Relaxed point defects in SrY2O4 (Pnma)

Each is one defect in a periodic cell, named by the atoms that it adds and removes. Nearby atoms may have rearranged, and its site needn't be the most stable one. Unless it was free, the lattice is the bulk crystal's, which may come from another functional.

Y in place of one O atom (O47Sr12Y25, charge +1, atomic moments summing to 1.5 μB), loosely relaxed in r2SCAN:
84
Lattice="10.0724 0 0 0 10.2278 0 0 0 11.9203" pbc="T T T"
O 1.27 5.965 0.218
O 1.267 2.595 0.352
O 1.268 9.336 0.35
O 4.301 2.542 0.886
O 4.286 5.966 0.909
O 4.301 9.389 0.886
Y 5.864 0.852 1.267
Y 5.819 4.263 1.296
Y 9.303 5.966 1.303
Y 5.818 7.668 1.297
Y 9.269 2.601 1.446
Y 9.269 9.331 1.447
Sr 2.515 4.272 1.788
Sr 2.509 7.658 1.791
Sr 2.615 0.852 1.926
O 7.152 2.567 2.109
O 7.17 5.965 2.055
O 7.152 9.366 2.107
O 9.952 0.852 2.602
O 9.939 4.309 2.607
O 9.946 7.623 2.603
O 4.92 0.852 3.322
O 4.925 4.265 3.343
O 4.926 7.669 3.345
O 2.197 2.554 3.899
O 2.155 5.966 3.864
O 2.197 9.379 3.9
Sr 7.559 0.852 4.13
Sr 7.536 4.312 4.124
Sr 7.532 7.621 4.125
Y 0.821 0.853 4.649
Y 4.349 2.557 4.598
Y 0.812 4.275 4.623
Y 4.285 5.966 4.597
Y 0.809 7.658 4.625
Y 4.348 9.376 4.598
O 9.317 2.585 4.903
O 9.315 9.346 4.903
O 9.317 5.967 5.053
O 6.311 5.966 5.713
O 6.438 2.588 5.763
O 6.439 9.344 5.765
O 3.934 0.852 6.11
O 3.815 4.284 6.116
O 3.814 7.65 6.118
O 0.705 4.291 6.878
O 0.706 7.64 6.879
Y 9.003 2.742 7.042
Y 8.998 9.194 7.043
Y 5.856 0.853 7.277
Y 5.817 4.301 7.274
Y 9.304 5.967 7.325
Y 5.814 7.632 7.274
Sr 2.721 2.747 7.57
Sr 2.718 9.19 7.57
Sr 2.519 5.969 7.755
O 8.062 0.853 7.962
O 7.873 4.355 8.13
O 7.874 7.577 8.125
Y 0.801 0.853 8.433
O 5.162 2.56 8.49
O 5.068 5.966 8.501
O 5.164 9.372 8.492
O 10.029 2.56 9.45
O 0.153 5.965 9.37
O 10.028 9.372 9.448
O 2.756 0.85 9.815
O 2.871 4.245 9.827
O 2.87 7.687 9.826
Sr 7.611 2.572 10.151
Sr 7.557 5.965 10.168
Sr 7.61 9.362 10.153
Y 4.254 2.562 10.548
Y 4.253 9.37 10.549
Y 0.752 4.262 10.615
Y 4.219 5.966 10.581
Y 0.75 7.669 10.614
O 5.775 0.853 10.934
O 5.756 4.261 10.962
O 5.758 7.67 10.962
Y 0.753 0.852 11.103
O 8.79 4.247 11.733
O 8.79 7.684 11.733
O 8.748 0.851 11.824

Y in place of one O atom (O47Sr12Y25, charge +3), loosely relaxed in r2SCAN:
84
Lattice="10.0724 0 0 0 10.2278 0 0 0 11.9203" pbc="T T T"
O 1.294 5.966 0.199
O 1.319 2.634 0.338
O 1.32 9.298 0.34
O 4.31 2.537 0.898
O 4.295 5.966 0.929
O 4.311 9.396 0.898
Y 5.865 0.853 1.255
Y 5.816 4.261 1.31
Y 9.311 5.966 1.292
Y 5.816 7.671 1.31
Y 9.279 2.618 1.431
Y 9.279 9.314 1.432
Sr 2.516 4.281 1.798
Sr 2.516 7.649 1.798
Sr 2.671 0.851 1.95
O 7.167 2.558 2.089
O 7.178 5.966 2.053
O 7.166 9.374 2.089
O 0.006 0.852 2.494
O 9.968 4.314 2.592
O 9.97 7.618 2.591
O 4.954 0.853 3.379
O 4.955 4.248 3.388
O 4.955 7.684 3.388
O 2.216 2.539 3.924
O 2.164 5.966 3.891
O 2.216 9.393 3.924
Sr 7.511 0.852 4.092
Sr 7.528 4.332 4.091
Sr 7.528 7.6 4.091
Y 0.781 0.852 4.549
Y 4.33 2.563 4.622
Y 0.816 4.279 4.614
Y 4.292 5.966 4.615
Y 0.816 7.654 4.614
Y 4.33 9.369 4.623
O 9.313 2.555 4.817
O 9.311 9.377 4.816
O 9.33 5.967 5.063
O 6.299 5.966 5.732
O 6.581 2.588 5.869
O 6.578 9.344 5.867
O 3.915 0.853 6.196
O 3.804 4.265 6.156
O 3.804 7.667 6.156
Y 8.851 2.753 6.916
O 0.641 4.179 6.86
O 0.64 7.755 6.861
Y 8.852 9.18 6.915
Y 5.848 0.852 7.334
Y 5.795 4.32 7.302
Y 9.324 5.966 7.332
Y 5.795 7.613 7.302
Sr 2.709 2.719 7.608
Sr 2.708 9.212 7.608
Sr 2.511 5.965 7.77
O 8.154 0.852 7.99
O 7.883 4.347 8.093
O 7.883 7.587 8.093
Y 0.494 0.853 8.496
O 5.134 2.559 8.501
O 5.067 5.966 8.535
O 5.135 9.373 8.502
O 0.222 5.966 9.328
O 10.029 2.573 9.455
O 10.031 9.361 9.459
O 2.553 0.853 9.62
O 2.879 4.241 9.788
O 2.879 7.692 9.787
Sr 7.619 2.587 10.195
Sr 7.544 5.966 10.162
Sr 7.62 9.346 10.194
Y 4.256 2.588 10.563
Y 0.777 4.278 10.619
Y 4.2 5.967 10.598
Y 0.777 7.654 10.62
Y 4.257 9.344 10.563
O 5.747 0.852 10.92
O 5.738 4.251 10.969
O 5.739 7.682 10.969
Y 0.836 0.851 11.208
O 8.806 4.254 11.717
O 8.807 7.679 11.717
O 8.789 0.852 11.788

Y in place of one O atom (O47Sr12Y25, charge +5), loosely relaxed in r2SCAN:
84
Lattice="10.0724 0 0 0 10.2278 0 0 0 11.9203" pbc="T T T"
O 1.291 5.968 0.163
O 1.336 2.635 0.288
O 1.334 9.295 0.284
O 4.335 2.532 0.919
O 4.335 9.401 0.919
O 4.29 5.967 0.957
Y 5.909 0.853 1.285
Y 5.811 4.267 1.332
Y 9.325 5.966 1.296
Y 5.811 7.666 1.333
Y 9.28 2.63 1.382
Y 9.279 9.301 1.38
Sr 2.505 4.28 1.797
Sr 2.504 7.653 1.795
Sr 2.714 0.852 1.856
O 7.192 2.567 2.11
O 7.195 5.966 2.062
O 7.192 9.365 2.111
O 0.059 0.85 2.393
O 9.939 4.3 2.622
O 9.937 7.633 2.625
O 4.978 0.852 3.43
O 4.972 4.245 3.411
O 4.973 7.689 3.413
O 2.216 2.557 3.875
O 2.147 5.966 3.92
O 2.216 9.374 3.875
Sr 7.498 0.849 4.113
Sr 7.535 4.338 4.066
Sr 7.536 7.593 4.071
Y 0.79 0.853 4.323
Y 4.292 2.578 4.616
Y 0.823 4.268 4.635
Y 4.288 5.966 4.611
Y 0.824 7.662 4.637
Y 4.29 9.354 4.618
O 9.387 2.447 4.895
O 9.394 9.487 4.909
O 9.37 5.962 5.139
O 6.298 5.966 5.744
O 6.577 2.615 5.887
O 6.583 9.316 5.892
O 3.788 4.274 6.166
O 3.788 7.66 6.168
O 3.796 0.853 6.257
Y 8.671 2.86 6.889
O 0.601 4.027 6.9
O 0.604 7.885 6.901
Y 8.685 9.072 6.905
Y 5.787 0.851 7.319
Y 5.762 4.351 7.314
Y 5.762 7.584 7.314
Y 9.339 5.961 7.386
Sr 2.783 2.787 7.729
Sr 2.775 9.148 7.73
O 8.288 0.857 7.752
Sr 2.519 5.967 7.775
O 7.847 4.401 8.15
O 7.849 7.526 8.151
Y 0.477 0.867 8.265
O 5.176 2.552 8.522
O 5.174 9.38 8.522
O 5.011 5.967 8.553
O 0.304 5.964 9.299
O 2.467 0.855 9.449
O 10.059 9.525 9.438
O 10.056 2.411 9.459
O 2.895 4.228 9.802
O 2.893 7.706 9.801
Sr 7.617 2.586 10.218
Sr 7.504 5.966 10.207
Sr 7.617 9.349 10.218
Y 4.287 2.597 10.608
Y 0.782 4.262 10.607
Y 4.173 5.967 10.636
Y 0.78 7.672 10.601
Y 4.286 9.335 10.608
O 5.76 0.852 10.939
O 5.733 4.246 10.987
O 5.734 7.688 10.988
Y 0.822 0.852 11.124
O 8.826 4.247 11.694
O 8.826 7.686 11.691
O 8.767 0.85 11.786

Y in place of one O atom (O47Sr12Y25, charge -1, atomic moments summing to 1.6 μB), loosely relaxed in r2SCAN:
84
Lattice="10.0724 0 0 0 10.2278 0 0 0 11.9203" pbc="T T T"
O 1.241 5.965 0.223
O 1.209 2.62 0.368
O 1.208 9.31 0.368
O 4.31 2.558 0.886
O 4.279 5.966 0.888
O 4.312 9.373 0.885
Y 5.911 0.85 1.252
Y 5.828 4.266 1.286
Y 9.292 5.965 1.301
Y 5.826 7.663 1.287
Y 9.252 2.597 1.441
Y 9.252 9.334 1.442
Sr 2.604 0.852 1.81
Sr 2.5 4.276 1.778
Sr 2.496 7.657 1.782
O 7.141 2.581 2.138
O 7.166 5.966 2.065
O 7.14 9.349 2.141
O 9.87 0.852 2.642
O 9.884 4.304 2.637
O 9.891 7.626 2.634
O 4.898 0.854 3.252
O 4.91 4.276 3.3
O 4.91 7.657 3.301
O 2.142 5.966 3.836
O 2.177 9.36 3.849
O 2.178 2.576 3.852
Sr 7.557 4.288 4.148
Sr 7.592 0.852 4.184
Sr 7.556 7.645 4.15
Y 4.347 2.551 4.54
Y 4.345 9.382 4.538
Y 0.853 0.854 4.643
Y 0.796 4.271 4.645
Y 4.286 5.966 4.57
Y 0.796 7.666 4.647
O 9.333 2.575 5.01
O 9.331 9.358 5.008
O 9.324 5.968 5.05
O 6.358 2.584 5.699
O 6.348 5.968 5.698
O 6.354 9.35 5.698
O 3.898 0.852 5.994
O 3.848 4.333 6.071
O 3.846 7.603 6.07
O 0.767 4.337 6.897
O 0.769 7.596 6.898
Y 5.796 0.853 7.248
Y 9.197 2.623 7.22
Y 5.852 4.284 7.241
Y 5.851 7.65 7.242
Y 9.194 9.311 7.22
Y 9.304 5.969 7.308
Sr 2.768 2.774 7.452
Sr 2.767 9.16 7.454
Sr 2.552 5.968 7.738
O 7.846 0.853 8.042
O 7.894 4.319 8.122
O 7.893 7.614 8.124
Y 1.258 0.858 8.416
O 5.128 2.575 8.483
O 5.123 5.966 8.483
O 5.13 9.359 8.482
O 0.101 5.966 9.396
O 10.023 2.462 9.495
O 10.031 9.469 9.489
O 2.866 4.269 9.839
O 2.866 7.663 9.839
Sr 7.559 2.551 10.109
Sr 7.568 5.966 10.144
Sr 7.562 9.381 10.111
O 2.802 0.847 10.215
Y 4.229 2.558 10.558
Y 0.737 4.233 10.598
Y 4.238 5.966 10.56
Y 0.738 7.698 10.599
Y 4.232 9.372 10.558
O 5.765 0.852 10.93
Y 0.617 0.85 11.033
O 5.769 4.27 10.958
O 5.773 7.66 10.958
O 8.769 4.25 11.736
O 8.77 7.681 11.736
O 8.607 0.85 11.882

Y in place of one O atom (O47Sr12Y25, charge -3), loosely relaxed in r2SCAN:
84
Lattice="10.0724 0 0 0 10.2278 0 0 0 11.9203" pbc="T T T"
O 8.458 0.853 0.025
O 1.215 5.965 0.264
O 1.123 2.717 0.425
O 1.122 9.212 0.425
O 4.342 2.587 0.862
O 4.268 5.967 0.867
O 4.345 9.345 0.863
Y 5.949 0.852 1.188
Y 5.82 4.262 1.245
Y 5.819 7.668 1.246
Y 9.271 5.965 1.306
Y 9.211 2.6 1.442
Y 9.212 9.331 1.442
Sr 2.659 0.851 1.602
Sr 2.508 4.275 1.766
Sr 2.504 7.656 1.77
O 7.149 5.966 2.087
O 7.11 2.597 2.169
O 7.111 9.336 2.168
O 9.792 0.851 2.676
O 9.807 4.304 2.68
O 9.811 7.627 2.678
O 4.899 0.853 3.2
O 4.864 4.28 3.253
O 4.868 7.655 3.255
O 2.122 5.966 3.814
O 2.155 2.595 3.856
O 2.154 9.339 3.854
Sr 7.564 4.28 4.132
Sr 7.562 7.654 4.13
Sr 7.574 0.853 4.238
Y 4.349 2.546 4.489
Y 4.29 5.968 4.534
Y 4.349 9.387 4.488
Y 0.869 0.853 4.596
Y 0.79 4.269 4.646
Y 0.789 7.665 4.647
O 9.361 2.563 5.065
O 9.34 5.968 5.068
O 9.361 9.37 5.065
O 6.318 2.583 5.645
O 6.373 5.968 5.614
O 6.318 9.352 5.645
O 3.889 0.851 5.935
O 3.872 4.359 6.028
O 3.873 7.58 6.028
O 0.789 4.328 6.895
O 0.795 7.604 6.896
Y 5.884 4.287 7.18
Y 5.885 7.646 7.18
Y 5.703 0.853 7.317
Y 9.289 2.602 7.3
Y 9.338 5.97 7.318
Y 9.29 9.338 7.3
Sr 2.806 2.761 7.399
Sr 2.807 9.169 7.411
Sr 2.6 5.963 7.74
O 7.884 0.853 7.949
O 7.948 4.329 8.058
O 7.949 7.607 8.064
O 5.152 5.967 8.431
O 5.318 2.681 8.506
O 5.317 9.252 8.503
Y 1.515 0.845 8.595
O 0.086 5.965 9.416
O 9.991 2.445 9.54
O 9.994 9.481 9.538
O 2.86 4.342 9.823
O 2.86 7.595 9.821
Sr 7.497 2.572 10.081
Sr 7.582 5.968 10.126
Sr 7.498 9.363 10.084
Y 4.137 2.496 10.463
Y 4.281 5.966 10.536
Y 4.144 9.435 10.468
Y 0.748 4.214 10.61
Y 0.75 7.714 10.614
O 5.757 0.851 10.86
O 5.793 4.293 10.939
O 5.793 7.641 10.937
O 2.747 0.846 11.009
Y 0.556 0.85 11.075
O 8.726 4.269 11.747
O 8.726 7.662 11.747

Y in place of one O atom (O47Sr12Y25, charge +2, atomic moments summing to 0.6 μB), relaxed in r2SCAN:
84
Lattice="10.0724 0 0 0 10.2278 0 0 0 11.9203" pbc="T T T"
O 1.32 5.964 0.209
O 1.336 2.61 0.331
O 1.337 9.323 0.336
O 4.315 2.539 0.919
O 4.296 5.966 0.945
O 4.316 9.394 0.918
Y 5.861 0.852 1.27
Y 5.814 4.258 1.308
Y 9.323 5.965 1.283
Y 5.814 7.674 1.307
Y 9.306 2.596 1.395
Y 9.307 9.335 1.398
Sr 2.515 4.276 1.798
Sr 2.516 7.654 1.799
Sr 2.629 0.851 1.941
O 7.185 5.966 2.048
O 7.177 2.566 2.07
O 7.177 9.367 2.07
O 10.032 0.853 2.525
O 10.013 7.618 2.549
O 10.007 4.313 2.552
O 4.964 0.853 3.397
O 4.961 4.247 3.406
O 4.959 7.686 3.405
O 2.205 2.536 3.924
O 2.169 5.967 3.892
O 2.205 9.398 3.926
Sr 7.523 0.854 4.052
Sr 7.515 4.338 4.068
Sr 7.513 7.593 4.068
Y 0.753 0.854 4.571
Y 4.303 2.557 4.641
Y 0.807 4.28 4.597
Y 4.287 5.966 4.628
Y 0.807 7.655 4.597
Y 4.304 9.375 4.642
O 9.29 2.609 4.744
O 9.287 9.323 4.738
O 9.315 5.969 5.044
O 6.293 5.967 5.743
O 6.594 2.588 5.871
O 6.591 9.344 5.869
O 3.932 0.853 6.189
O 3.786 4.259 6.168
O 3.786 7.673 6.168
Y 8.775 2.765 6.812
O 0.595 4.162 6.834
O 0.592 7.779 6.834
Y 8.768 9.17 6.805
Y 5.782 4.315 7.316
Y 9.304 5.969 7.332
Y 5.781 7.617 7.318
Y 5.828 0.853 7.369
Sr 2.684 2.685 7.687
Sr 2.682 9.245 7.686
Sr 2.505 5.964 7.774
O 8.007 0.85 8.148
O 7.865 4.348 8.126
O 7.865 7.588 8.125
Y 0.208 0.849 8.376
O 5.146 2.57 8.521
O 5.056 5.965 8.536
O 5.144 9.363 8.519
O 0.259 5.967 9.306
O 0.068 2.573 9.476
O 0.072 9.361 9.49
O 2.765 0.853 9.769
O 2.898 4.247 9.815
O 2.898 7.685 9.815
Sr 7.637 2.585 10.169
Sr 7.553 5.966 10.175
Sr 7.639 9.347 10.17
Y 4.259 2.562 10.58
Y 0.798 4.283 10.628
Y 4.216 5.966 10.611
Y 0.799 7.646 10.632
Y 4.26 9.37 10.579
O 5.778 0.853 10.951
O 5.76 4.262 10.984
O 5.76 7.67 10.983
Y 0.909 0.849 11.069
O 8.829 4.262 11.703
O 8.829 7.669 11.705
O 8.839 0.852 11.773

Y in place of one O atom (O47Sr12Y25, charge +4, atomic moments summing to 0.5 μB), loosely relaxed in r2SCAN:
84
Lattice="10.0724 0 0 0 10.2278 0 0 0 11.9203" pbc="T T T"
O 1.295 5.966 0.179
O 1.328 2.637 0.317
O 1.328 9.295 0.317
O 4.323 2.533 0.904
O 4.29 5.966 0.94
O 4.324 9.4 0.904
Y 5.893 0.853 1.261
Y 5.812 4.265 1.318
Y 9.316 5.966 1.289
Y 5.812 7.667 1.318
Y 9.282 2.623 1.418
Y 9.282 9.309 1.419
Sr 2.51 4.281 1.799
Sr 2.51 7.65 1.798
Sr 2.696 0.852 1.908
O 7.177 2.566 2.1
O 7.185 5.966 2.056
O 7.177 9.367 2.1
O 0.049 0.852 2.45
O 9.958 4.313 2.605
O 9.96 7.619 2.605
O 4.968 0.852 3.398
O 4.963 4.247 3.399
O 4.963 7.686 3.399
O 2.217 2.545 3.908
O 2.158 5.966 3.909
O 2.217 9.388 3.908
Sr 7.496 0.852 4.097
Sr 7.531 4.339 4.078
Sr 7.531 7.593 4.078
Y 0.777 0.852 4.456
Y 4.313 2.569 4.617
Y 0.82 4.275 4.623
Y 4.292 5.966 4.615
Y 0.82 7.658 4.623
Y 4.313 9.363 4.617
O 9.332 2.515 4.832
O 9.332 9.418 4.832
O 9.353 5.967 5.1
O 6.298 5.966 5.74
O 6.599 2.607 5.887
O 6.598 9.325 5.887
O 3.896 0.853 6.216
O 3.799 4.266 6.162
O 3.799 7.666 6.162
Y 8.756 2.809 6.892
O 0.616 4.106 6.88
O 0.616 7.827 6.881
Y 8.756 9.123 6.891
Y 5.83 0.852 7.331
Y 5.78 4.334 7.308
Y 5.779 7.599 7.308
Y 9.337 5.966 7.358
Sr 2.747 2.737 7.651
Sr 2.747 9.194 7.651
Sr 2.514 5.966 7.778
O 8.234 0.852 7.86
O 7.869 4.372 8.116
O 7.869 7.56 8.115
Y 0.479 0.852 8.385
O 5.152 2.555 8.509
O 5.042 5.966 8.544
O 5.152 9.377 8.509
O 0.258 5.966 9.317
O 2.507 0.852 9.542
O 10.042 2.476 9.493
O 10.042 9.456 9.494
O 2.883 4.233 9.781
O 2.883 7.7 9.781
Sr 7.618 2.588 10.217
Sr 7.524 5.966 10.182
Sr 7.618 9.345 10.217
Y 4.263 2.591 10.58
Y 0.78 4.267 10.614
Y 4.184 5.967 10.614
Y 0.78 7.665 10.614
Y 4.264 9.341 10.58
O 5.751 0.853 10.923
O 5.732 4.249 10.975
O 5.732 7.683 10.975
Y 0.818 0.852 11.181
O 8.814 4.25 11.709
O 8.814 7.682 11.709
O 8.766 0.852 11.806

Y in place of one O atom (O47Sr12Y25, charge -2, atomic moments summing to 0.7 μB), loosely relaxed in r2SCAN:
84
Lattice="10.0724 0 0 0 10.2278 0 0 0 11.9203" pbc="T T T"
O 8.436 0.852 0.042
O 1.214 5.965 0.26
O 1.11 2.704 0.436
O 1.11 9.226 0.435
O 4.336 2.577 0.841
O 4.338 9.356 0.841
O 4.264 5.967 0.856
Y 5.96 0.852 1.189
Y 5.814 4.266 1.247
Y 5.813 7.666 1.247
Y 9.264 5.965 1.309
Y 9.2 2.611 1.464
Y 9.2 9.321 1.464
Sr 2.664 0.852 1.592
Sr 2.507 4.275 1.77
Sr 2.503 7.657 1.773
O 7.143 5.966 2.08
O 7.101 2.601 2.174
O 7.101 9.331 2.175
O 9.788 0.852 2.674
O 9.801 4.31 2.688
O 9.805 7.621 2.685
O 4.896 0.853 3.187
O 4.852 4.283 3.245
O 4.853 7.651 3.246
O 2.121 5.966 3.817
O 2.157 2.591 3.856
O 2.157 9.342 3.856
Sr 7.564 4.285 4.135
Sr 7.562 7.648 4.135
Sr 7.575 0.853 4.241
Y 4.359 2.545 4.476
Y 4.285 5.967 4.533
Y 4.359 9.388 4.477
Y 0.866 0.853 4.573
Y 0.793 4.271 4.647
Y 0.792 7.661 4.648
O 9.371 2.556 5.072
O 9.35 5.966 5.081
O 9.37 9.375 5.072
O 6.329 2.585 5.647
O 6.37 5.968 5.618
O 6.33 9.348 5.648
O 3.907 0.852 5.928
O 3.872 4.35 6.032
O 3.873 7.585 6.032
O 0.794 4.307 6.905
O 0.795 7.626 6.905
Y 5.89 4.29 7.177
Y 5.889 7.643 7.179
Y 5.717 0.853 7.31
Y 9.281 2.601 7.295
Y 9.346 5.968 7.324
Y 9.278 9.334 7.294
Sr 2.828 2.743 7.383
Sr 2.827 9.188 7.387
Sr 2.6 5.965 7.737
O 7.889 0.852 7.96
O 7.957 4.317 8.06
O 7.956 7.616 8.064
O 5.147 5.966 8.433
O 5.315 2.681 8.5
O 5.315 9.254 8.499
Y 1.52 0.852 8.62
O 0.087 5.965 9.421
O 10.034 9.497 9.549
O 10.032 2.433 9.552
O 2.856 4.302 9.824
O 2.856 7.632 9.822
Sr 7.505 2.573 10.083
Sr 7.575 5.967 10.134
Sr 7.506 9.361 10.085
Y 4.172 2.503 10.468
Y 4.27 5.967 10.533
Y 4.173 9.43 10.469
Y 0.742 4.226 10.625
Y 0.743 7.705 10.625
O 2.684 0.85 10.897
O 5.757 0.852 10.855
O 5.782 4.288 10.933
O 5.783 7.644 10.932
Y 0.512 0.851 11.121
O 8.726 4.266 11.745
O 8.726 7.666 11.746

Y in place of one Sr atom (O96Sr23Y49, charge +1), relaxed in r2SCAN:
168
Lattice="-10.0724 -10.2278 0 10.0724 -10.2278 0 -10.0724 0 11.9203" pbc="T T T"
O 1.271 -14.495 0.229
O 1.265 -11.081 0.233
O 1.265 -7.67 0.233
O 1.271 -4.255 0.229
O 1.351 -18.015 0.301
O -8.721 -10.963 0.301
O -5.783 -14.494 0.925
O 4.289 -14.485 0.925
O 4.293 -11.079 0.926
O 4.293 -7.672 0.926
O -5.913 -10.971 0.974
O -5.913 -7.781 0.974
Y -0.762 -17.901 1.316
Y -4.256 -16.199 1.339
Y -0.769 -14.485 1.315
Y 5.816 -12.78 1.339
Y -0.78 -11.079 1.313
Y -4.275 -9.376 1.347
Y 5.82 -9.376 1.341
Y -0.78 -7.672 1.313
Y -0.769 -4.266 1.315
Y -0.762 -0.85 1.316
Y -4.261 -12.792 1.353
Y -4.262 -5.959 1.353
Y -7.67 -9.376 1.704
Sr 2.503 -16.178 1.794
Sr -7.569 -12.802 1.793
Sr 2.494 -12.778 1.779
Sr 2.491 -9.375 1.781
Sr 2.494 -5.973 1.779
O -2.875 -17.912 2.098
O -2.906 -14.481 2.072
O -2.919 -11.089 2.073
O 7.198 -11.068 2.098
O -2.919 -7.663 2.073
O -2.906 -4.271 2.072
O -9.969 -9.376 2.464
O -0.13 -16.196 2.563
O -0.147 -12.785 2.574
O -0.156 -9.376 2.576
O -0.147 -5.967 2.573
O -0.13 -2.556 2.563
O -5.169 -16.197 3.387
O -5.189 -12.789 3.375
O -5.147 -9.376 3.4
O 4.903 -9.376 3.393
O -5.189 -5.963 3.375
O -5.169 -2.555 3.387
O -7.91 -11.021 3.735
O -7.91 -7.731 3.735
O -7.938 -14.482 3.872
O 2.135 -14.498 3.872
O 2.134 -11.081 3.875
O 2.134 -7.671 3.875
Sr -2.542 -16.197 4.177
Sr -2.536 -12.785 4.181
Sr -12.65 -9.375 4.214
Sr -2.543 -9.376 4.179
Sr -2.536 -5.967 4.181
Sr -2.542 -2.555 4.177
Y -5.812 -17.898 4.645
Y -5.808 -14.493 4.645
Y -9.287 -12.78 4.607
Y 0.781 -12.785 4.62
Y -5.808 -11.077 4.624
Y 4.261 -11.081 4.645
Y -9.267 -9.375 4.62
Y 0.775 -9.375 4.621
Y -5.808 -7.675 4.624
Y -9.287 -5.971 4.607
Y 0.781 -5.965 4.62
Y -5.808 -4.258 4.645
O -0.739 -14.51 5.029
O -10.802 -11.056 5.002
O -0.751 -11.085 5.04
O -10.802 -7.695 5.002
O -0.751 -7.666 5.04
O -0.739 -4.241 5.028
O -3.761 -17.902 5.733
O -3.765 -14.489 5.725
O -13.833 -11.078 5.733
O -3.771 -11.082 5.721
O -3.771 -7.669 5.72
O -3.765 -4.263 5.725
O -6.297 -16.191 6.196
O -6.312 -12.775 6.179
O -6.32 -9.375 6.174
O 3.777 -9.375 6.197
O -6.312 -5.975 6.18
O -6.297 -2.56 6.196
O -9.317 -16.189 6.876
O -9.317 -12.776 6.863
O 0.755 -12.79 6.876
O -9.308 -9.376 6.874
O 0.754 -9.375 6.884
O -9.316 -5.975 6.863
Y -4.255 -16.196 7.28
Y -10.842 -14.486 7.289
Y -0.77 -14.493 7.289
Y -4.26 -12.783 7.274
Y -10.84 -11.078 7.288
Y -0.773 -11.083 7.292
Y -14.337 -9.375 7.296
Y -4.261 -9.375 7.27
Y -10.84 -7.674 7.288
Y -0.773 -7.668 7.292
Y -4.26 -5.968 7.274
Y -4.255 -2.554 7.28
Sr -7.523 -17.896 7.733
Sr -7.524 -14.485 7.738
Sr 2.549 -11.083 7.734
Sr -7.524 -4.266 7.738
Sr -7.521 -11.078 7.751
Sr -7.521 -7.673 7.751
O -12.195 -12.783 8.044
O -2.129 -12.789 8.039
O -12.198 -9.375 8.036
O -2.129 -9.375 8.043
O -12.195 -5.967 8.044
O -2.129 -5.961 8.039
O -4.892 -17.895 8.549
O -4.881 -14.493 8.543
O -14.965 -11.083 8.549
O -4.888 -11.079 8.535
O -4.888 -7.672 8.535
O -4.881 -4.258 8.543
O -9.909 -14.497 9.341
O -9.917 -11.079 9.332
O -9.917 -7.67 9.332
O -9.909 -4.253 9.341
O -9.922 -17.883 9.352
O 0.151 -11.095 9.353
O -7.165 -16.2 9.848
O -7.16 -12.787 9.837
O -17.246 -9.375 9.807
O -7.161 -9.375 9.841
O -7.16 -5.963 9.837
O -7.165 -2.55 9.848
Sr -12.56 -14.489 10.134
Sr -12.568 -11.078 10.138
Sr -2.49 -11.079 10.132
Sr -12.568 -7.674 10.138
Sr -2.49 -7.672 10.132
Sr -12.56 -4.262 10.135
Y -9.305 -19.603 10.566
Y -9.284 -16.178 10.597
Y -5.808 -14.49 10.587
Y -9.291 -12.778 10.6
Y -15.9 -11.066 10.593
Y -5.804 -11.079 10.586
Y -9.294 -9.375 10.599
Y -15.9 -7.685 10.593
Y -5.804 -7.671 10.586
Y -9.291 -5.973 10.6
Y -5.808 -4.261 10.587
Y -9.284 -2.573 10.597
O -14.381 -12.751 11.032
O -4.268 -12.79 11.003
O -14.366 -9.375 11.009
O -4.275 -9.375 11.004
O -14.381 -6 11.032
O -4.268 -5.961 11.003
O -11.302 -16.219 11.692
O -11.335 -12.792 11.677
O -11.337 -9.376 11.68
O -1.256 -9.376 11.684
O -11.335 -5.959 11.677
O -11.302 -2.532 11.692
